Relaxed structures: Mn4Co3Ni

Films of Mn4Co3Ni with (110) faces were cut to different thicknesses. Each has the bulk's composition, and bare surfaces. The in-plane lattice was held at the bulk's, and all atoms relaxed.

The (110) surface of Mn4Co3Ni (P4/mmm), 4.0 Å film, spin-polarized, relaxed in r2SCAN:
16
Lattice="11.4715 0 0 0 4.0417 0 0 0 15.0012" pbc="T T F"
Mn 4.422 2.021 5.838
Mn 7.049 2.021 5.838
Mn 1.547 2.021 6.268
Mn 9.924 2.021 6.268
Ni 5.736 0 6.686
Co 0 0 6.787
Co 3.262 0 6.933
Co 8.209 0 6.933
Co 3.262 2.021 8.068
Co 8.209 2.021 8.068
Co 0 2.021 8.214
Ni 5.736 2.021 8.315
Mn 1.547 0 8.733
Mn 9.924 0 8.733
Mn 4.422 0 9.163
Mn 7.049 0 9.163

The (110) surface of Mn4Co3Ni (P4/mmm), 4.0 Å film, spin-polarized, relaxed in PBEsol:
16
Lattice="11.2812 0 0 0 4.0024 0 0 0 15.0012" pbc="T T F"
Mn 4.18 2.001 6.444
Mn 7.101 2.001 6.444
Mn 1.401 2.001 6.47
Mn 9.881 2.001 6.47
Co 2.763 0 6.643
Co 8.518 0 6.643
Co 0 0 6.676
Ni 5.641 0 6.651
Co 0 2.001 8.326
Ni 5.641 2.001 8.35
Co 2.763 2.001 8.359
Co 8.518 2.001 8.359
Mn 1.401 0 8.531
Mn 9.881 0 8.531
Mn 4.18 0 8.557
Mn 7.101 0 8.557

The (110) surface of Mn4Co3Ni (P4/mmm), 6.0 Å film, spin-polarized, relaxed in r2SCAN:
24
Lattice="11.4715 0 0 0 4.0417 0 0 0 17.0024" pbc="T T F"
Co 0 0 6.406
Co 2.868 0 6.427
Co 8.604 0 6.427
Mn 1.436 2.021 6.544
Mn 4.323 2.021 6.463
Mn 7.148 2.021 6.463
Mn 10.035 2.021 6.544
Ni 5.736 0 6.555
Mn 1.428 0 8.501
Mn 4.248 0 8.501
Mn 7.223 0 8.501
Mn 10.043 0 8.501
Co 0 2.021 8.501
Co 2.885 2.021 8.501
Ni 5.736 2.021 8.501
Co 8.587 2.021 8.501
Ni 5.736 0 10.447
Mn 1.436 2.021 10.458
Mn 4.323 2.021 10.54
Mn 7.148 2.021 10.54
Mn 10.035 2.021 10.458
Co 0 0 10.597
Co 2.868 0 10.575
Co 8.604 0 10.575

The (110) surface of Mn4Co3Ni (P4/mmm), 6.0 Å film, spin-polarized, relaxed in PBEsol:
24
Lattice="11.2812 0 0 0 4.0024 0 0 0 17.0024" pbc="T T F"
Mn 4.203 2.001 6.449
Mn 7.078 2.001 6.449
Mn 1.397 2.001 6.486
Mn 9.884 2.001 6.486
Ni 5.641 0 6.646
Co 0 0 6.655
Co 2.782 0 6.655
Co 8.499 0 6.655
Mn 1.397 0 8.501
Mn 4.188 0 8.501
Mn 7.094 0 8.501
Mn 9.884 0 8.501
Co 0 2.001 8.501
Co 2.805 2.001 8.501
Ni 5.641 2.001 8.501
Co 8.476 2.001 8.501
Co 0 0 10.348
Co 2.782 0 10.347
Co 8.499 0 10.347
Ni 5.641 0 10.356
Mn 1.397 2.001 10.517
Mn 9.884 2.001 10.517
Mn 4.203 2.001 10.554
Mn 7.078 2.001 10.554

The (110) surface of Mn4Co3Ni (P4/mmm), 8.0 Å film, spin-polarized, relaxed in r2SCAN:
32
Lattice="11.4715 0 0 0 4.0417 0 0 0 19.0037" pbc="T T F"
Co 0 0 6.377
Co 2.868 0 6.398
Co 8.604 0 6.398
Ni 5.736 0 6.534
Mn 1.432 2.021 6.541
Mn 4.323 2.021 6.468
Mn 7.149 2.021 6.468
Mn 10.04 2.021 6.541
Mn 1.426 0 8.467
Mn 4.246 0 8.468
Mn 7.225 0 8.468
Mn 10.045 0 8.467
Co 0 2.021 8.49
Co 2.87 2.021 8.481
Ni 5.736 2.021 8.509
Co 8.602 2.021 8.481
Co 0 0 10.514
Co 2.87 0 10.523
Ni 5.736 0 10.495
Co 8.602 0 10.523
Mn 1.426 2.021 10.537
Mn 4.246 2.021 10.536
Mn 7.225 2.021 10.536
Mn 10.045 2.021 10.537
Mn 1.432 0 12.463
Mn 4.323 0 12.535
Mn 7.149 0 12.535
Mn 10.04 0 12.463
Ni 5.736 2.021 12.47
Co 0 2.021 12.627
Co 2.868 2.021 12.605
Co 8.604 2.021 12.605

The (110) surface of Mn4Co3Ni (P4/mmm), 8.0 Å film, spin-polarized, relaxed in PBEsol:
32
Lattice="11.2812 0 0 0 4.0024 0 0 0 19.0037" pbc="T T F"
Mn 4.203 2.001 6.434
Mn 7.078 2.001 6.434
Mn 1.394 2.001 6.486
Mn 9.887 2.001 6.486
Ni 5.641 0 6.645
Co 0 0 6.692
Co 2.779 0 6.673
Co 8.502 0 6.673
Mn 1.405 0 8.516
Mn 4.203 0 8.502
Mn 7.078 0 8.502
Mn 9.876 0 8.516
Co 0 2.001 8.532
Co 2.806 2.001 8.517
Ni 5.641 2.001 8.497
Co 8.475 2.001 8.517
Co 0 0 10.471
Co 2.806 0 10.487
Ni 5.641 0 10.507
Co 8.475 0 10.487
Mn 1.405 2.001 10.488
Mn 4.203 2.001 10.501
Mn 7.078 2.001 10.501
Mn 9.876 2.001 10.488
Co 0 2.001 12.311
Co 2.779 2.001 12.33
Co 8.502 2.001 12.33
Ni 5.641 2.001 12.359
Mn 1.394 0 12.518
Mn 9.887 0 12.518
Mn 4.203 0 12.57
Mn 7.078 0 12.57

The (110) surface of Mn4Co3Ni (P4/mmm), 10.0 Å film, spin-polarized, relaxed in r2SCAN:
40
Lattice="11.4715 0 0 0 4.0417 0 0 0 21.0049" pbc="T T F"
Co 0 0 6.361
Co 2.866 0 6.393
Co 8.606 0 6.393
Ni 5.736 0 6.534
Mn 1.43 2.021 6.519
Mn 4.323 2.021 6.453
Mn 7.149 2.021 6.453
Mn 10.041 2.021 6.519
Mn 1.419 0 8.457
Mn 4.242 0 8.468
Mn 7.23 0 8.468
Mn 10.052 0 8.457
Co 0 2.021 8.477
Co 2.86 2.021 8.462
Ni 5.736 2.021 8.491
Co 8.611 2.021 8.462
Co 0 0 10.502
Co 2.842 0 10.502
Ni 5.736 0 10.502
Co 8.63 0 10.502
Mn 1.423 2.021 10.502
Mn 4.25 2.021 10.502
Mn 7.222 2.021 10.502
Mn 10.048 2.021 10.502
Mn 1.419 0 12.548
Mn 4.242 0 12.537
Mn 7.23 0 12.537
Mn 10.052 0 12.548
Co 0 2.021 12.528
Co 2.86 2.021 12.543
Ni 5.736 2.021 12.514
Co 8.611 2.021 12.543
Ni 5.736 0 14.471
Mn 1.43 2.021 14.486
Mn 10.041 2.021 14.486
Co 0 0 14.644
Co 2.866 0 14.612
Co 8.606 0 14.612
Mn 4.323 2.021 14.551
Mn 7.149 2.021 14.551

The (110) surface of Mn4Co3Ni (P4/mmm), 10.0 Å film, spin-polarized, relaxed in PBEsol:
40
Lattice="11.2812 0 0 0 4.0024 0 0 0 21.0049" pbc="T T F"
Mn 4.202 2.001 6.442
Mn 7.079 2.001 6.442
Mn 1.388 2.001 6.483
Mn 9.894 2.001 6.483
Ni 5.641 0 6.629
Co 0 0 6.694
Co 2.773 0 6.663
Co 8.508 0 6.663
Mn 1.403 0 8.516
Mn 4.201 0 8.496
Mn 7.081 0 8.496
Mn 9.878 0 8.516
Co 0 2.001 8.547
Co 2.798 2.001 8.521
Ni 5.641 2.001 8.502
Co 8.484 2.001 8.521
Co 0 0 10.502
Co 2.797 0 10.502
Ni 5.641 0 10.502
Co 8.484 0 10.502
Mn 1.405 2.001 10.502
Mn 4.204 2.001 10.502
Mn 7.077 2.001 10.502
Mn 9.876 2.001 10.502
Mn 1.403 0 12.489
Mn 4.201 0 12.509
Mn 7.081 0 12.509
Mn 9.878 0 12.489
Co 0 2.001 12.458
Co 2.798 2.001 12.484
Ni 5.641 2.001 12.503
Co 8.484 2.001 12.484
Co 0 0 14.311
Co 2.773 0 14.342
Co 8.508 0 14.342
Ni 5.641 0 14.376
Mn 1.388 2.001 14.522
Mn 9.894 2.001 14.522
Mn 4.202 2.001 14.563
Mn 7.079 2.001 14.563
